Relaxed structures from a DFT study of the aqueous cleavage of the Si-N bond of Si(NH2)2F-NHSiH3 (a cluster model of silicon nitride) by HF2⁻; 6 further explicit waters

They can include metastable forms and fragments. Learned potentials proposed many of the starting structures.

The reactants' complex (3 F, 21 H, 3 N, 6 O and 2 Si atoms, charge -1, singlet), relaxed in B3LYP-D4 in a continuum of water:
35
pbc="F F F"
N 0.019 0.684 0.08
Si 0.054 1.643 1.582
N 1.667 2.057 1.852
F -0.942 2.857 1.201
N -0.619 0.82 2.891
Si -2.277 0.608 3.392
F 1.365 -1.654 0.167
F -2.314 -0.266 -0.59
O 2.968 -0.704 2.05
O -1.627 -0.01 -3.116
O -0.275 -2.494 -3.162
O 2.055 -1.145 -2.343
O 0.687 1.327 -2.642
O -1.059 -2.62 -0.474
H -0.972 0.351 -0.163
H 0.589 -0.201 0.156
H 1.93 2.532 2.715
H 2.248 2.377 1.075
H 0.063 0.297 3.448
H -3.134 1.297 2.402
H -2.502 1.188 4.74
H -2.621 -0.834 3.444
H 0.363 1.174 -0.769
H 2.403 -1.118 1.35
H 2.647 0.218 2.084
H -1.958 -0.077 -2.179
H -1.212 -0.888 -3.273
H -0.612 -2.664 -2.25
H 0.602 -2.076 -2.992
H 1.859 -1.341 -1.391
H 1.705 -0.241 -2.485
H -0.185 0.932 -2.915
H 0.838 2.087 -3.223
H -0.163 -2.331 -0.176
H -1.59 -1.784 -0.485

The products' complex (3 F, 21 H, 3 N, 6 O and 2 Si atoms, charge -1, singlet), relaxed in B3LYP-D4 in a continuum of water:
35
pbc="F F F"
N 0.582 1.293 1.112
Si -1.119 0.717 1.863
N -0.466 -0.825 2.2
F -0.971 1.981 2.915
N -1.259 -2.415 -0.48
Si -2.935 -2.339 -0.928
F 2.293 -0.307 -0.494
F -2.625 0.306 2.545
O 0.478 -1.004 -2.243
O 0.991 3.392 -1.275
O 2.499 -1.717 1.685
O 3.395 1.993 -0.932
O -1.822 1.148 0.402
O -0.803 1.434 -2.147
H 1.034 0.629 0.456
H 1.268 1.453 1.855
H 0.52 -1.071 2.109
H -2.775 0.982 0.358
H 3.937 1.926 -1.732
H -3.103 -3.096 -2.193
H -3.877 -2.909 0.077
H -3.304 -0.919 -1.137
H 3.02 1.078 -0.79
H 0.504 2.18 0.601
H 1.208 -0.767 -1.611
H -0.972 -1.476 2.793
H 0.386 2.709 -1.647
H -0.857 -3.353 -0.438
H -0.154 -1.526 -1.685
H -0.996 -1.913 0.379
H 2.47 -1.18 0.847
H 1.86 2.935 -1.197
H 3.134 -1.258 2.253
H -0.331 0.573 -2.266
H -1.21 1.345 -1.256

An intermediate (3 F, 21 H, 3 N, 6 O and 2 Si atoms, charge -1, singlet), relaxed in B3LYP-D4 in a continuum of water:
35
pbc="F F F"
N -0.87 -1.078 -0.014
Si -0.358 -0.441 -1.682
N 1.06 -1.187 -2.327
F -1.366 -1.634 -2.403
N -1.348 0.819 -2.317
Si -2.744 0.65 -3.32
F 0.639 0.726 -0.833
F 1.099 -1.892 1.747
O 1.641 1.883 2.861
O 1.911 -3.241 -0.425
O -0.055 -0.302 3.533
O -1.985 0.849 1.868
O 2.618 0.122 1.046
O -0.162 2.761 0.901
H -1.509 -1.874 -0.094
H -0.075 -1.389 0.592
H 1.92 -0.645 -2.376
H 0.956 -1.775 -3.152
H -1.074 1.774 -2.091
H -3.853 -0.089 -2.663
H -2.463 -0.029 -4.612
H -3.23 2.022 -3.625
H -1.363 -0.353 0.549
H 2.323 2.374 3.343
H 2.124 1.281 2.232
H 1.639 -2.574 -1.098
H 1.651 -2.818 0.427
H 0.367 -0.945 2.907
H 0.536 0.479 3.496
H -1.388 0.427 2.531
H -1.455 1.612 1.541
H 2.114 -0.68 1.351
H 2.092 0.42 0.281
H 0.124 2.141 0.203
H 0.486 2.608 1.625

An intermediate (3 F, 21 H, 3 N, 6 O and 2 Si atoms, charge -1, singlet), relaxed in B3LYP-D4 in a continuum of water:
35
pbc="F F F"
N -0.354 1.897 -1.416
Si 0.312 0.286 -1.183
N 0.888 -0.712 -2.502
F -1.295 -0.391 -1.356
N 0.457 -0.408 0.433
Si 1.982 -0.712 1.213
F -3.055 0.01 2.425
F 1.913 0.996 -0.973
O -2.799 -1.85 0.377
O 1.111 -3.278 -1.398
O -0.948 1.108 2.301
O 2.149 3.357 0.533
O -0.718 -3.746 0.686
O -0.701 3.354 0.874
H 0.282 2.564 -1.852
H -1.244 1.924 -1.911
H 0.208 -0.936 -3.227
H 1.766 -0.434 -2.937
H -0.211 -1.164 0.594
H 1.712 -1.66 2.327
H 2.555 0.523 1.798
H 3.01 -1.33 0.338
H -2.134 0.525 2.369
H -2.925 -1.247 1.138
H -2.327 -1.303 -0.285
H 1.066 -2.364 -1.805
H 0.945 -3.886 -2.133
H -0.414 0.587 1.63
H -0.989 2.017 1.9
H 2.131 2.531 0.012
H 1.207 3.513 0.743
H -1.455 -3.102 0.605
H -0.111 -3.539 -0.06
H -0.655 2.824 0.012
H -1.359 4.05 0.731

An intermediate (3 F, 21 H, 3 N, 6 O and 2 Si atoms, charge -1, singlet), relaxed in B3LYP-D4 in a continuum of water:
35
pbc="F F F"
N -0.288 2.681 -1.297
Si 0.454 1.122 -1.368
N 0.971 0.142 -2.706
F -1.1 0.361 -1.387
N 0.742 0.329 0.299
Si 2.286 0.678 1.173
F -1.152 0.66 2.22
F 2.022 1.826 -1.246
O -2.194 -2.009 -0.566
O 2.041 -2.32 -1.811
O -0.978 3.221 1.496
O -3.284 -0.701 1.618
O 0.355 -2.638 0.339
O -0.236 -1.754 2.998
H 0.272 3.495 -1.541
H -1.242 2.781 -1.636
H 0.249 -0.226 -3.322
H 1.759 0.484 -3.253
H 0.642 -0.703 0.21
H 2.371 2.123 1.441
H 3.418 0.157 0.386
H 2.191 -0.061 2.45
H -0.054 0.55 0.954
H -2.639 -1.627 0.229
H -1.832 -1.215 -1.008
H 1.675 -1.454 -2.142
H 1.935 -2.936 -2.551
H -0.716 3.085 0.556
H -1.082 2.301 1.839
H -3.974 -0.09 1.321
H -2.503 -0.125 1.85
H -0.559 -2.534 -0.018
H 0.953 -2.655 -0.446
H 0.065 -2.096 2.134
H -0.568 -0.851 2.786

An intermediate (3 F, 21 H, 3 N, 6 O and 2 Si atoms, charge -1, singlet), relaxed in B3LYP-D4 in a continuum of water:
35
pbc="F F F"
N -1.085 -0.353 0.634
Si 0.506 -0.403 -0.525
N 1.966 -0.15 -1.569
F -0.55 -0.192 -1.857
N 0.388 -2.22 -0.598
Si 1.144 -3.269 0.545
F -1.765 2.472 0.4
F 1.441 -0.438 0.923
O 1.025 1.039 3.252
O 2.066 2.43 -2.208
O -2.346 -2.882 -0.641
O -1.25 2.641 2.95
O 0.447 1.524 -0.255
O -2.834 1.449 -1.826
H -0.862 -0.654 1.586
H -1.535 0.57 0.712
H 2.816 -0.493 -1.12
H -0.43 1.989 -0.039
H -1.364 -2.708 -0.662
H 0.884 -4.679 0.14
H 2.623 -3.131 0.671
H 0.559 -3.063 1.894
H -1.046 3.564 3.161
H -1.797 -1.003 0.28
H 0.231 1.602 3.107
H 2.177 1.421 -2.041
H 2.864 2.843 -1.844
H 1.886 -0.665 -2.448
H 1.16 0.567 2.408
H 0.518 -2.551 -1.557
H -2.653 -2.667 -1.535
H 0.94 2.048 -0.936
H -1.476 2.638 1.981
H -2.541 1.904 -1.001
H -2.108 0.817 -1.982

An intermediate (3 F, 21 H, 3 N, 6 O and 2 Si atoms, charge -1, singlet), relaxed in B3LYP-D4 in a continuum of water:
35
pbc="F F F"
N 1.903 -0.014 0.165
Si 0.487 -1.054 -0.746
N 0.683 0.271 -2.221
F -0.619 -1.825 -1.833
N 0.352 -2.283 0.575
Si -1.168 -2.794 1.221
F -1.755 1.635 -1.766
F 1.781 -1.9 -1.493
O -2.841 -0.51 -2.842
O 1.353 -1.134 3.01
O -0.377 1.031 2.366
O 1.138 2.841 1
O -0.735 -0.077 -0.005
O -0.462 3.824 -1.099
H 1.695 0.989 0.264
H 2.052 -0.357 1.119
H 0.761 -0.22 -3.115
H -1.188 0.574 -0.592
H 0.574 2.319 1.622
H -1.695 -1.848 2.236
H -2.255 -3 0.225
H -0.953 -4.1 1.907
H 1.676 3.422 1.558
H 2.801 -0.094 -0.318
H -2.525 0.357 -2.48
H 1.499 0.886 -2.159
H 1.039 -1.632 2.212
H -0.151 0.88 -2.276
H -2.141 -1.12 -2.541
H 0.989 -3.068 0.436
H -1.231 1.227 2.779
H 0.765 -0.35 3.011
H -0.587 0.583 1.491
H 0.103 3.531 -0.353
H -0.968 3.011 -1.358

An intermediate (3 F, 21 H, 3 N, 6 O and 2 Si atoms, charge -1, singlet), relaxed in B3LYP-D4 in a continuum of water:
35
pbc="F F F"
N 1.605 -1.365 0.635
Si 0.603 -1.558 -1.034
N -0.946 -1.767 -0.106
F 0.939 -3.233 -0.97
N 0.232 0.42 -1.039
Si -0.894 1.044 -2.288
F -0.253 1.8 1.389
F -0.156 -1.668 -2.573
O -1.219 -0.507 2.293
O -3.839 0.149 2.046
O 3.766 0.848 -0.92
O -2.754 2.485 0.816
O 2.139 -1.199 -1.809
O 2.293 1.476 1.417
H 1.827 -0.398 0.922
H 2.502 -1.85 0.554
H -1.758 -1.399 -0.603
H -0.067 0.774 -0.108
H 3.233 0.096 -1.272
H -2.181 0.333 -2.168
H -0.275 0.878 -3.616
H -1.096 2.487 -2.02
H -1.807 2.277 1.011
H 1.104 -1.792 1.417
H -0.833 0.375 2.07
H -2.897 -0.154 2.17
H -4.214 -0.465 1.397
H -1.149 -2.758 0.04
H -1.103 -1.018 1.424
H 1.14 0.875 -1.189
H 3.296 1.109 -0.102
H 2.066 -1.194 -2.773
H -3.239 1.723 1.197
H 1.311 1.668 1.468
H 2.623 1.509 2.326

An intermediate (3 F, 21 H, 3 N, 6 O and 2 Si atoms, charge -1, singlet), relaxed in B3LYP-D4 in a continuum of water:
35
pbc="F F F"
N 1.821 0.168 2.125
Si 2.025 -0.182 0.231
N 2.37 -0.389 -1.666
F 2.547 -1.775 0.555
N 0.325 -0.769 0.082
Si -0.083 -2.4 -0.305
F 1.583 1.444 -0.093
F 3.651 0.338 0.388
O -3.526 -0.068 0.398
O -0.642 2.028 2.628
O -1.559 -0.559 2.252
O -0.824 2.748 -0.072
O -2.076 0.933 -1.499
O -0.115 0.26 -3.112
H 1.559 -0.68 2.636
H 1.081 0.863 2.308
H 1.523 -0.166 -2.222
H 3.123 0.225 -1.987
H -0.814 -0.661 1.609
H 0.1 -3.311 0.854
H -1.519 -2.445 -0.689
H 0.687 -2.985 -1.441
H 0.089 2.413 -0.145
H 2.682 0.52 2.553
H -3.908 -0.893 0.064
H -1.05 1.131 2.618
H -0.771 2.341 1.701
H 2.648 -1.344 -1.908
H -2.963 0.302 -0.376
H -0.293 -0.099 -0.38
H -2.335 -0.413 1.653
H -2.697 1.393 -2.082
H -1.352 2.073 -0.617
H -0.404 -0.541 -3.572
H -0.884 0.497 -2.49
